Relaxed point defects in Ba2Ta2O7 (Cmcm)

Each is one defect in a periodic cell, named by the atoms that it adds and removes. Nearby atoms may have rearranged, and its site needn't be the most stable one. Unless it was free, the lattice is the bulk crystal's, which may come from another functional.

O in place of one Ba atom (Ba15O57Ta16, charge -4), loosely relaxed in r2SCAN:
88
Lattice="8.0839 0 5.882 -8.0839 0 5.882 2.021 -13.6827 0" pbc="T T T"
Ba 2.019 -5.339 1.39
Ta 0.361 -1.529 1.391
Ba 0.058 -12.242 1.499
O 0.005 -9.477 1.46
Ta 2.06 -9.243 1.479
O 2.033 -0.56 1.914
O -1.994 -7.989 2.798
O 2.007 -7.941 2.787
O -2.006 -13.673 2.947
O 0.08 -2.672 2.922
O 3.972 -2.671 2.927
O -2.003 -10.879 3.007
O 0.05 -5.626 3.034
O 3.994 -5.612 3.031
O 1.89 -13.582 3.104
O 6.207 -13.583 3.107
O 1.922 -10.754 3.062
O -4.038 -12.285 4.345
O -1.986 -4.163 4.283
O 6.034 -4.158 4.287
Ta 2.038 -12.105 4.366
Ta 6.043 -12.111 4.371
Ba -4.038 -8.084 4.372
Ba 0.01 -8.144 4.399
Ba 4.035 -8.065 4.365
Ta 0.014 -4.359 4.381
Ta -4.022 -4.344 4.39
Ta 4.038 -4.342 4.38
O 2.022 -4.112 4.417
Ba -2.005 -1.395 4.382
Ba 6.06 -1.393 4.388
O -0.036 -12.248 4.512
O 4.044 -12.208 4.5
Ta -2.052 -12.114 4.5
Ba 2.021 -1.339 4.49
O 8.052 -5.651 5.715
O -4.007 -5.639 5.715
O -0.004 -5.646 5.709
O 4.054 -5.627 5.711
O -3.867 -2.764 5.789
O 7.922 -2.765 5.799
O -4.07 -0.043 5.841
O 2.021 -13.654 5.94
O 6.057 -13.648 5.939
O -6.053 -10.856 5.904
O -2.024 -10.86 5.909
O -0.025 -2.766 5.86
O 4.063 -2.754 5.854
O 2.011 -10.899 5.96
O 6.078 -10.9 5.964
O -6.047 -8 5.995
O -2.026 -8.013 6.01
O 2.039 -8.003 6.014
O 6.033 -8.009 6.009
O -6.051 -2.569 6.797
Ta 2.005 -9.292 7.347
Ta 6.075 -9.292 7.341
Ba 2.022 -5.541 7.343
Ta -4.374 -1.525 7.273
Ta -0.083 -1.493 7.33
Ta 4.13 -1.488 7.329
O 2.014 -1.359 7.346
Ba -0.047 -12.249 7.382
Ba 4.04 -12.232 7.379
O -0.003 -9.486 7.355
O 4.042 -9.496 7.41
O -4.041 -9.432 7.43
Ta -2.067 -9.273 7.368
Ba -2.017 -5.525 7.355
Ba 6.07 -5.55 7.362
O -2.02 -1.353 7.354
O 6.051 -1.347 7.352
O 2.005 -7.992 8.682
O -2.008 -7.943 8.669
O 2.003 -13.676 8.828
O 0.003 -2.786 8.784
O 4.038 -2.785 8.778
O 2.008 -10.883 8.886
O -1.924 -10.76 8.943
O 0.003 -5.651 8.937
O 4.041 -5.65 8.934
Ba 2.022 -1.426 10.13
Ba -0.003 -8.132 10.293
Ta -0.011 -4.353 10.273
O 2.022 -4.176 10.257
O 0.042 -12.248 10.402
Ta 2.052 -12.111 10.385
O 0.041 -0.043 11.727

O in place of one Ba atom (Ba15O57Ta16, charge +1, atomic moments summing to 0.9 μB), loosely relaxed in r2SCAN:
88
Lattice="8.0839 0 5.882 -8.0839 0 5.882 2.021 -13.6827 0" pbc="T T T"
O 0.351 -5.507 0.353
Ba -0.03 -12.208 1.464
O -0.035 -9.531 1.459
Ta 1.993 -9.156 1.465
O 0.902 -4.952 1.466
Ta 0.004 -1.518 1.465
O 2.03 -1.361 1.462
O 0.353 -5.51 2.579
O -1.986 -7.938 2.813
O 2.03 -13.665 2.933
O 1.917 -8.028 2.869
O 4.089 -2.756 2.948
O -0.011 -2.738 2.927
O -2.004 -10.867 2.976
O 1.991 -10.888 2.965
O 4.074 -5.649 3.053
O -1.979 -4.214 4.25
O -4.054 -12.307 4.399
O 0.006 -12.306 4.411
O 4.029 -12.308 4.404
Ta -2.029 -12.137 4.401
Ta 2.022 -12.124 4.359
Ta 6.055 -12.134 4.41
Ba -0.027 -8.656 4.421
Ba 4.003 -7.988 4.361
Ta -4.075 -4.423 4.45
Ta 4.01 -4.423 4.366
Ta 0.042 -4.268 4.443
O 2.016 -4.086 4.441
Ba -2.048 -1.449 4.392
Ba 2.06 -1.419 4.398
Ba 6.035 -1.448 4.421
Ba -4.079 -7.989 4.45
O 6.104 -4.209 4.561
O 0 -5.833 5.359
O -6.089 -10.887 5.841
O 6.076 -10.862 5.827
O -4.013 -5.65 5.76
O 3.94 -5.645 5.761
O -2.018 -13.672 5.876
O 6.046 -13.644 5.87
O 2.009 -10.968 5.878
O -2.021 -10.897 5.855
O -6.163 -8.027 5.943
O -0.036 -2.937 5.888
O -3.997 -2.753 5.859
O 4.062 -2.737 5.887
O 8.075 -2.736 5.882
O 0.002 -0.126 5.905
O 1.967 -8.061 5.997
O -1.987 -8.012 6.003
O 6.091 -7.935 6.001
Ba -0.026 -12.252 7.346
Ba -4.03 -12.203 7.346
Ba 4.067 -12.21 7.346
O -0.009 -9.574 7.346
O -4.063 -9.468 7.349
O 4.048 -9.5 7.348
Ta -2.053 -9.257 7.348
Ta 2.024 -9.296 7.348
Ta 6.049 -9.184 7.347
Ba 1.877 -5.694 7.347
Ba -2.002 -5.639 7.346
Ba 5.939 -5.52 7.349
Ta -4.047 -1.567 7.349
Ta 4.047 -1.555 7.347
Ta -0.003 -1.487 7.346
O -2.008 -1.417 7.344
O 2.001 -1.432 7.344
O 6.071 -1.338 7.345
O 1.968 -8.059 8.697
O -1.985 -8.01 8.69
O -2.017 -13.676 8.806
O 6.046 -13.649 8.814
O 2.01 -10.969 8.809
O -2.023 -10.899 8.829
O -0.037 -2.935 8.803
O 4.065 -2.741 8.802
O 0.001 -0.126 8.781
O 3.938 -5.644 8.936
O -0.005 -5.83 9.337
O 0.005 -12.302 10.28
Ta 2.022 -12.122 10.332
Ba -0.028 -8.647 10.277
Ta 0.041 -4.263 10.251
O 2.014 -4.087 10.252
Ba 2.06 -1.419 10.297
O 2.031 -13.662 11.75

O in place of one Ba atom (Ba15O57Ta16, charge -1, atomic moments summing to 0.9 μB), loosely relaxed in r2SCAN:
88
Lattice="8.0839 0 5.882 -8.0839 0 5.882 2.021 -13.6827 0" pbc="T T T"
O 2.785 -13.504 0.798
Ta 2.076 -9.315 1.44
Ba -0.037 -12.213 1.461
O -0.012 -9.532 1.456
Ba 2.013 -5.635 1.548
O 2.05 -1.606 1.635
Ta 0.002 -1.662 1.662
O 2.024 -8.084 2.811
O -2.04 -8.025 2.777
O -2.024 -10.926 2.929
O 1.965 -10.95 2.894
O -0.016 -2.91 3.02
O 4.111 -2.771 2.984
O 4.083 -0.014 2.985
O 4.057 -5.684 3.117
O -0.051 -0.132 3.113
O -0.005 -5.75 3.169
O -4.082 -12.239 4.304
Ta 2.046 -12.14 4.327
Ta 6.036 -12.114 4.297
O -0.015 -12.323 4.408
O 4.052 -12.319 4.435
Ta -2.062 -12.121 4.442
Ba -0.031 -8.305 4.378
Ba -4.066 -8.101 4.377
Ba 4.077 -8.14 4.386
Ba 6.036 -1.447 4.414
Ta 0.005 -4.504 4.519
Ta -4.034 -4.403 4.48
Ta 4.063 -4.422 4.455
O -2.001 -4.203 4.519
O 2.032 -4.196 4.482
O 6.088 -4.158 4.458
Ba -2.047 -1.448 4.501
Ba 2.052 -1.449 4.486
O -6.142 -10.784 5.714
O 2.025 -10.879 5.779
O 6.072 -10.927 5.831
O -1.971 -10.84 5.801
O -4.069 -5.676 5.803
O 4.084 -5.684 5.788
O 8.112 -5.623 5.798
O 2.017 -7.922 5.905
O 0.02 -5.749 5.85
O -4.024 -2.765 5.939
O 4.068 -2.802 5.949
O 8.108 -2.681 5.935
O -4.053 -0.016 5.878
O 4.078 -0.042 5.928
O -6.066 -7.999 6.027
O -2.056 -7.997 5.979
O 6.11 -7.987 5.98
O 0.018 -2.805 5.962
O 0.021 -0.015 5.951
O 0.014 -9.479 7.245
O 4.041 -9.483 7.24
Ta 2.009 -9.185 7.231
Ba -0.036 -12.216 7.276
Ba 4.065 -12.215 7.281
O -4.04 -9.503 7.327
Ta -2.071 -9.278 7.301
Ta 6.077 -9.267 7.299
Ba -2.022 -5.585 7.39
Ba 6.083 -5.582 7.401
Ba 2.063 -5.46 7.381
Ta -4.084 -1.509 7.399
Ta -0.016 -1.509 7.379
Ta 4.044 -1.523 7.389
O -2.01 -1.359 7.384
O 2.046 -1.394 7.396
O 6.125 -1.378 7.404
O 2.029 -7.951 8.6
O 2.014 -10.788 8.672
O -1.997 -8.019 8.652
O 2.032 -13.629 8.812
O -1.955 -10.849 8.826
O 4.045 -0.016 8.82
O 4.084 -2.768 8.863
O 0.01 -2.727 8.88
O 4.053 -5.654 9.008
O 0.029 -5.644 8.991
Ta 2.03 -11.936 10.126
O 0.026 -12.275 10.217
Ba 0.033 -8.145 10.252
Ta 0.018 -4.386 10.321
O 2.039 -4.112 10.327
Ba 2.051 -1.407 10.306
O 1.859 -13.556 11.557

O in place of one Ba atom (Ba15O57Ta16, charge -3, atomic moments summing to 0.9 μB), loosely relaxed in r2SCAN:
88
Lattice="8.0839 0 5.882 -8.0839 0 5.882 2.021 -13.6827 0" pbc="T T T"
O 0 -9.476 1.446
Ba 2.021 -5.44 1.398
Ta 0.177 -1.495 1.421
Ba 0.035 -12.219 1.477
Ta 2.062 -9.246 1.466
O 2.025 -0.655 1.935
O -2.008 -7.981 2.78
O 2.002 -7.946 2.777
O -2.009 -13.664 2.942
O 0.059 -2.686 2.94
O 3.987 -2.685 2.941
O 1.886 -13.605 3.047
O -2.004 -10.875 2.99
O 1.933 -10.775 3.033
O 0.042 -5.632 3.035
O 4 -5.624 3.034
O -4.039 -12.279 4.349
Ta 2.042 -12.108 4.347
O -1.994 -4.162 4.292
O 6.041 -4.161 4.29
Ta 6.047 -12.112 4.351
Ba -0.002 -8.16 4.389
Ba -4.04 -8.082 4.366
Ba 4.038 -8.089 4.355
Ta 0.007 -4.374 4.381
Ta 4.042 -4.361 4.38
Ta -4.026 -4.346 4.418
O 2.022 -4.124 4.435
Ba -2.006 -1.396 4.397
Ba 6.058 -1.395 4.396
O -0.027 -12.261 4.485
O 4.045 -12.254 4.468
Ta -2.044 -12.098 4.477
Ba 2.021 -1.383 4.5
O -0.017 -5.659 5.708
O 8.04 -5.654 5.731
O -3.993 -5.646 5.73
O 4.066 -5.642 5.71
O 2.019 -13.676 5.928
O 6.069 -13.67 5.929
O 2.022 -10.909 5.919
O 6.069 -10.905 5.92
O -6.07 -10.841 5.877
O -2.008 -10.85 5.885
O -3.828 -2.776 5.868
O -0.031 -2.777 5.897
O 4.077 -2.768 5.892
O 7.873 -2.776 5.872
O -4.049 -0.034 5.861
O -6.044 -7.985 5.996
O -2.031 -8.007 6.002
O 2.035 -8.002 5.99
O 6.039 -7.998 5.991
O -6.06 -2.349 6.819
O 0.005 -9.489 7.332
Ta 2.005 -9.28 7.327
Ta 6.071 -9.273 7.321
Ba 2.021 -5.555 7.306
Ta -4.21 -1.493 7.303
Ta -0.058 -1.496 7.346
Ta 4.108 -1.491 7.345
O 2.023 -1.368 7.35
Ba -0.027 -12.227 7.36
Ba 4.043 -12.224 7.358
O 4.044 -9.501 7.376
O -4.042 -9.434 7.416
Ta -2.067 -9.269 7.351
Ba -2.002 -5.525 7.372
Ba 6.053 -5.53 7.375
O -2.035 -1.348 7.38
O 6.08 -1.344 7.378
O -1.996 -7.953 8.663
O 2.012 -7.991 8.662
O 2.013 -13.668 8.824
O 0.01 -2.759 8.818
O 4.039 -2.756 8.816
O -1.879 -13.608 8.931
O 2.012 -10.882 8.865
O -1.933 -10.783 8.913
O 0.043 -5.627 8.954
O 4.002 -5.622 8.951
Ba 2.023 -1.387 10.178
Ba 0.005 -8.135 10.285
Ta -0.011 -4.354 10.299
O 0.033 -12.26 10.368
Ta 2.05 -12.096 10.362
O 2.023 -4.122 10.373
O 0.014 -0.031 11.742

O in place of one Ta atom (Ba16O57Ta15, charge -1), loosely relaxed in r2SCAN:
88
Lattice="8.0839 0 5.882 -8.0839 0 5.882 2.021 -13.6827 0" pbc="T T T"
O 2.023 -13.663 0.003
O -0.272 -9.439 1.416
Ba 0.084 -12.022 1.451
Ba 2.019 -4.665 1.465
Ta -0.015 -1.491 1.457
O 2.009 -1.397 1.452
O 1.862 -8.177 1.616
O 1.817 -7.425 2.7
O 2.015 -13.662 2.905
O -2.15 -8.008 2.887
O 0.008 -2.762 2.908
O 4.001 -2.811 2.901
O -2.031 -10.924 2.961
O 3.954 -5.677 3.012
O 0.079 -5.61 2.971
O 1.977 -10.827 3.161
Ba 4.004 -8.236 4.192
Ba -0.017 -8.745 4.3
O -4.039 -12.356 4.382
O -0.014 -12.364 4.418
O 4.044 -12.356 4.387
Ta -2.031 -12.166 4.402
Ta 2.021 -12.157 4.42
Ta 6.06 -12.158 4.403
Ta -4.054 -4.466 4.387
Ta -0.002 -4.474 4.431
Ta 4.032 -4.466 4.413
O -2.031 -4.239 4.395
O 2.018 -4.169 4.428
O 6.056 -4.241 4.395
Ba -2.022 -1.485 4.398
Ba 2.015 -1.464 4.405
Ba 6.062 -1.483 4.396
Ba -4.064 -8.269 4.651
O -6.059 -10.815 5.63
O 0.006 -5.758 5.711
O 4.025 -5.737 5.721
O -1.992 -10.9 5.814
O 6.008 -10.92 5.833
O -4.124 -5.663 5.793
O 8.162 -5.667 5.8
O 2.019 -11.014 5.936
O 2.008 -8.132 5.948
O -0.025 -2.863 5.875
O -4.08 -2.798 5.882
O 4.077 -2.81 5.875
O 8.087 -2.775 5.891
O 0.002 -0.117 5.898
O -4.057 -0.024 5.882
O 4.034 -0.037 5.874
O -1.842 -7.98 5.991
O 5.867 -7.962 5.978
O -6.045 -7.429 6.425
Ba -0.013 -12.307 7.338
Ba 4.05 -12.313 7.34
Ba -4.153 -11.959 7.342
O 0.062 -9.658 7.312
Ba 2.008 -5.749 7.33
Ba -2.013 -5.569 7.346
Ta -0.002 -1.595 7.34
Ta 4.056 -1.558 7.339
Ta -4.057 -1.517 7.339
O 2.03 -1.47 7.338
O -2.04 -1.449 7.335
O 6.065 -1.361 7.334
O 3.972 -9.652 7.375
O -3.786 -9.382 7.386
Ta 2.015 -9.337 7.366
Ta -1.917 -9.196 7.394
Ta 5.932 -9.202 7.354
Ba 6.053 -5.577 7.368
O 2.004 -11.028 8.73
O -1.971 -10.931 8.841
O 2.009 -8.119 8.767
O -1.822 -7.975 8.78
O -0.024 -2.865 8.8
O 4.078 -2.819 8.79
O -0.004 -0.12 8.771
O -4.051 -0.039 8.793
O 4.041 -0.043 8.802
O 0.018 -5.755 8.976
O 4.006 -5.752 8.972
O -0.011 -12.369 10.283
Ta 2.013 -12.146 10.262
Ta 0 -4.471 10.266
O 2.015 -4.164 10.267
Ba 2.011 -1.462 10.271
Ba 0.037 -8.277 10.558

O in place of one Ta atom (Ba16O57Ta15, charge -3), loosely relaxed in r2SCAN:
88
Lattice="8.0839 0 5.882 -8.0839 0 5.882 2.021 -13.6827 0" pbc="T T T"
Ba -0.011 -12.216 1.473
O 0.008 -9.471 1.473
Ta 2.034 -9.295 1.469
Ba 2.048 -5.699 1.46
Ta -0.053 -1.541 1.467
O 1.759 -1.215 1.467
O 2.03 -8.033 2.82
O -2.019 -7.944 2.807
O 2.059 -10.881 2.933
O -2.036 -10.804 2.897
O 1.926 -13.633 3.002
O -0.065 -2.771 2.954
O 0.028 -5.669 3.064
O 6.062 -13.511 3.178
O 4.033 -5.831 3.157
Ba 2.111 -1.399 4.22
Ba 5.984 -1.4 4.214
O 2.057 -4.158 4.336
O -4.049 -12.172 4.403
O 0.009 -12.173 4.402
O 4.036 -12.17 4.427
Ta -2.019 -12.072 4.417
Ta 2.023 -12.136 4.415
Ta 6.065 -12.067 4.412
Ba -4.035 -8.303 4.39
Ba 4.049 -8.288 4.42
Ba -0.011 -8.117 4.408
Ta -4.05 -4.512 4.379
Ta 4.034 -4.508 4.437
Ta -0.009 -4.378 4.379
O -2.031 -4.19 4.358
O 6.053 -4.188 4.461
Ba -5.971 -1.403 4.6
Ba -2.102 -1.403 4.606
O -2.021 -13.52 5.644
O -4.046 -5.845 5.65
O 8.111 -5.675 5.744
O -0.03 -5.631 5.736
O 2.128 -13.637 5.819
O 10.002 -13.639 5.827
O 4.027 -5.722 5.804
O 4.032 -2.747 5.837
O 6.066 -13.614 5.93
O -6.024 -10.888 5.9
O 1.993 -10.864 5.891
O -2.023 -10.792 5.859
O 6.051 -10.812 5.941
O 0.073 -2.79 5.868
O 8.017 -2.777 5.873
O -6.056 -8.042 5.991
O 2.006 -7.988 6.006
O 6.063 -7.952 6.009
O -2.028 -7.931 6.002
O -3.717 -3.156 6.147
Ba 1.971 -5.594 7.345
Ba 6.083 -5.543 7.347
Ba -2.096 -5.382 7.345
Ta 0.065 -1.559 7.349
Ba -3.959 -12.299 7.354
Ba -0.076 -12.296 7.353
Ba 4.049 -12.209 7.355
O -4.023 -9.478 7.354
O -0.016 -9.467 7.354
O 4.024 -9.451 7.356
Ta 2.001 -9.263 7.35
Ta -2.02 -9.183 7.351
Ta 6.072 -9.237 7.353
O -4.535 -3.334 7.354
Ta 4.043 -1.495 7.352
O 2.083 -1.297 7.354
O 6 -1.307 7.358
O -1.739 -1.213 7.355
O -3.725 -3.139 8.558
O 2.006 -7.981 8.689
O -2.025 -7.919 8.689
O 6.063 -13.611 8.774
O 1.996 -10.857 8.824
O 0.076 -2.784 8.84
O 2.126 -13.632 8.892
O -2.023 -10.778 8.86
O 4.025 -5.715 8.885
O 4.033 -2.746 8.865
O -0.033 -5.624 8.954
O 0.008 -12.169 10.306
Ta 2.021 -12.136 10.292
Ba -0.012 -8.119 10.287
Ta -0.011 -4.379 10.315
O 2.058 -4.161 10.369

O in place of one Ta atom (Ba16O57Ta15, charge -5), loosely relaxed in r2SCAN:
88
Lattice="8.0839 0 5.882 -8.0839 0 5.882 2.021 -13.6827 0" pbc="T T T"
O 0.006 -9.449 1.313
Ba -0.001 -12.2 1.423
Ta 2.042 -9.301 1.436
O 1.752 -1.274 1.442
Ta -0.063 -1.576 1.476
Ba 2.102 -5.658 1.648
O 2.03 -10.918 2.837
O -1.979 -10.849 2.778
O 1.923 -13.646 2.939
O 1.994 -8.123 2.853
O -1.927 -7.997 2.855
O -0.107 -2.827 2.901
O 6.072 -13.494 3.122
O 0.026 -5.753 3.161
O 4.046 -2.737 3.198
O 4.04 -6.149 3.473
Ba 2.066 -1.42 4.228
Ba 6.025 -1.425 4.234
O -4.047 -12.153 4.304
O 4.025 -12.156 4.334
Ta 4.041 -4.486 4.348
O 1.998 -4.209 4.34
O 6.083 -4.214 4.348
Ta -2.02 -12.076 4.352
O 0.014 -12.15 4.372
Ta 2.017 -12.135 4.377
Ta 6.076 -12.094 4.386
Ba 4.059 -8.637 4.398
Ba -4.031 -8.092 4.355
O -1.989 -4.233 4.36
Ba 0.027 -8.107 4.527
Ta -4.043 -4.429 4.492
Ta -0.005 -4.433 4.456
Ba -5.97 -1.451 4.58
Ba -2.118 -1.451 4.583
O -4.045 -2.816 5.441
O -2.03 -13.44 5.652
O 2.09 -13.577 5.782
O -6.007 -10.838 5.806
O 2.063 -10.794 5.779
O -2.049 -10.741 5.755
O 5.975 -10.676 5.799
O -4.047 -5.716 5.809
O 0.102 -2.751 5.829
O 7.979 -2.757 5.832
O 4.035 -2.579 5.764
O 6.053 -13.464 5.88
O -0.035 -5.635 5.854
O 8.134 -5.634 5.857
O -5.999 -7.97 6.034
O -2.068 -7.922 6.041
O 2.121 -7.946 6.048
O 4.036 -5.305 5.999
O 5.942 -7.876 6.054
O 0.002 -9.482 7.193
Ba -3.951 -12.333 7.316
Ba -0.083 -12.325 7.313
Ba 4.049 -12.185 7.309
Ta -2.01 -9.262 7.321
Ta 6.065 -9.214 7.346
Ta 4.043 -1.52 7.31
O -1.752 -1.266 7.316
O 2.078 -1.236 7.306
O 6.008 -1.236 7.272
O -4.028 -9.509 7.374
Ta 2.007 -9.25 7.366
Ta 0.063 -1.572 7.354
O 4.025 -9.448 7.452
Ba -2.094 -5.621 7.518
Ba 2.032 -5.504 7.455
Ba 6.05 -5.458 7.455
O -4.05 -3.873 8.16
O 4.056 -2.868 8.599
O 1.957 -10.903 8.72
O -2 -10.833 8.745
O -1.971 -8.064 8.723
O 1.914 -8.033 8.742
O 2.094 -13.633 8.819
O 6.08 -13.616 8.791
O 0.096 -2.819 8.786
O 4.039 -5.766 8.975
O -0.025 -5.749 9.045
O 1.988 -4.227 10.232
O 0.014 -12.151 10.286
Ta 2.034 -12.135 10.251
Ta 0.008 -4.43 10.342
Ba -0.042 -8.093 10.432
O 1.973 -13.585 11.648

O in place of one Ta atom (Ba16O57Ta15, charge -2, atomic moments summing to 0.9 μB), loosely relaxed in r2SCAN:
88
Lattice="8.0839 0 5.882 -8.0839 0 5.882 2.021 -13.6827 0" pbc="T T T"
Ba 0.066 -12.01 1.448
O -0.324 -9.476 1.411
Ba 2.015 -4.807 1.476
Ta -0.017 -1.483 1.462
O 2.005 -1.39 1.458
O 1.944 -8.257 1.575
O 1.863 -7.475 2.696
O 2.006 -13.656 2.905
O -2.175 -8.002 2.881
O 3.993 -2.799 2.898
O 0.012 -2.736 2.912
O -2.053 -10.931 2.974
O 4.013 -5.66 3.014
O 0.014 -5.579 2.972
O 1.959 -10.832 3.161
Ba 3.998 -8.227 4.133
Ba 0.013 -8.685 4.215
O -4.044 -12.367 4.39
O -0.018 -12.373 4.418
O 4.036 -12.365 4.371
Ta -2.034 -12.166 4.404
Ta 2.016 -12.161 4.419
Ta 6.054 -12.156 4.4
Ta -4.051 -4.454 4.409
Ta -0.008 -4.462 4.412
Ta 4.034 -4.452 4.404
O -2.04 -4.204 4.4
O 2.019 -4.163 4.382
O 6.055 -4.205 4.396
Ba -2.027 -1.481 4.4
Ba 2.012 -1.468 4.409
Ba 6.057 -1.48 4.401
Ba -4.06 -8.259 4.682
O -6.061 -10.837 5.649
O 0.021 -5.731 5.712
O 4.006 -5.717 5.717
O -1.981 -10.909 5.813
O 5.972 -10.93 5.825
O -4.061 -5.647 5.803
O 8.101 -5.649 5.812
O 10.099 -13.666 5.881
O 2.022 -11.026 5.933
O 2.025 -8.136 5.948
O -4.091 -2.787 5.893
O -0.022 -2.841 5.878
O 4.066 -2.798 5.873
O 8.09 -2.764 5.903
O -0.003 -0.112 5.9
O -4.057 -0.027 5.883
O 4.026 -0.038 5.877
O -1.808 -7.971 5.975
O 5.839 -7.959 5.972
O -5.996 -7.461 6.355
Ba -0.014 -12.305 7.339
Ba 4.046 -12.311 7.342
Ba -4.153 -11.942 7.344
O 0.08 -9.683 7.287
Ta 5.916 -9.2 7.347
Ba 2.002 -5.78 7.331
Ba -1.979 -5.572 7.35
Ta -0.007 -1.597 7.345
Ta 4.052 -1.555 7.342
Ta -4.065 -1.514 7.344
O 2.024 -1.46 7.341
O -2.042 -1.448 7.339
O 6.059 -1.367 7.337
O 3.958 -9.681 7.385
O -3.733 -9.409 7.379
Ta 2.021 -9.344 7.362
Ta -1.878 -9.184 7.378
Ba 6.02 -5.606 7.377
O 1.996 -11.037 8.736
O -1.955 -10.935 8.841
O 2.003 -8.13 8.767
O -1.785 -7.968 8.769
O -0.019 -2.853 8.806
O 4.063 -2.808 8.796
O -0.01 -0.117 8.778
O -4.047 -0.038 8.799
O 4.033 -0.046 8.8
O 0.037 -5.737 8.997
O 3.979 -5.736 8.99
O -0.017 -12.374 10.294
Ta 2.009 -12.152 10.265
Ta -0.007 -4.456 10.292
O 2.011 -4.159 10.33
Ba 2.007 -1.468 10.277
Ba 0.056 -8.244 10.62

O in place of one Ta atom (Ba16O57Ta15, charge -4, atomic moments summing to 0.9 μB), loosely relaxed in r2SCAN:
88
Lattice="8.0839 0 5.882 -8.0839 0 5.882 2.021 -13.6827 0" pbc="T T T"
Ba 0.003 -12.207 1.413
O 0.012 -9.442 1.357
Ta 2.042 -9.287 1.438
O 1.765 -1.284 1.446
Ta -0.049 -1.585 1.485
Ba 2.076 -5.637 1.616
O -1.987 -10.877 2.754
O 2.039 -10.899 2.836
O 2.052 -8.084 2.847
O 1.927 -13.645 2.929
O -1.934 -8.011 2.87
O -0.085 -2.837 2.912
O 4.049 -2.851 3.035
O 6.067 -13.501 3.107
O 0.07 -5.748 3.194
O 4.043 -5.854 3.341
Ba 2.068 -1.407 4.234
Ba 6.022 -1.41 4.24
O -4.043 -12.157 4.301
O 0.009 -12.154 4.348
O 4.024 -12.151 4.338
Ta -2.018 -12.056 4.363
Ta 2.015 -12.132 4.373
Ta 6.079 -12.1 4.375
Ba 4.055 -8.656 4.422
Ba -4.029 -8.127 4.39
O -1.979 -4.252 4.393
O 2.032 -4.185 4.437
Ba 0.043 -8.129 4.516
Ta -4.043 -4.442 4.499
Ta 0.008 -4.43 4.497
O 6.052 -4.193 4.461
Ta 4.04 -4.475 4.569
Ba -5.979 -1.444 4.566
Ba -2.105 -1.444 4.57
O -4.044 -2.81 5.442
O -2.025 -13.445 5.629
O -2.037 -10.722 5.739
O 4.038 -2.611 5.712
O 2.082 -13.58 5.763
O -6.013 -10.831 5.798
O 2.039 -10.79 5.781
O 5.996 -10.681 5.798
O -4.047 -5.703 5.834
O 0.083 -2.753 5.829
O 8.004 -2.762 5.833
O 6.055 -13.492 5.854
O -0.006 -5.641 5.879
O 8.111 -5.649 5.882
O -6.027 -7.956 6.032
O -2.04 -7.897 6.048
O 2.122 -7.954 6.054
O 5.941 -7.889 6.057
O 4.03 -5.48 6.063
O -0.008 -9.463 7.246
O 6.01 -1.272 7.248
Ba -3.959 -12.331 7.314
Ba -0.072 -12.323 7.311
Ba 4.045 -12.203 7.298
O -4.027 -9.505 7.326
Ta -2.017 -9.235 7.334
Ta 4.045 -1.514 7.323
O -1.763 -1.277 7.32
O 2.076 -1.277 7.276
O 4.024 -9.459 7.448
Ta 2.007 -9.254 7.378
Ta 6.063 -9.227 7.354
Ta 0.05 -1.586 7.369
Ba -2.07 -5.581 7.486
Ba 1.99 -5.546 7.545
Ba 6.089 -5.513 7.533
O -4.061 -3.564 7.742
O 4.058 -2.889 8.582
O 6.075 -13.671 8.747
O 1.961 -10.909 8.716
O -2.006 -10.819 8.741
O -2.04 -8.023 8.729
O 2.103 -13.649 8.812
O 1.925 -8.032 8.755
O 0.071 -2.842 8.792
O 4.043 -5.782 8.997
O -0.076 -5.749 9.08
O 0.015 -12.161 10.271
Ta 2.038 -12.135 10.25
O 1.98 -4.25 10.258
Ba -0.057 -8.127 10.416
Ta -0.005 -4.434 10.384
O 1.978 -13.594 11.638
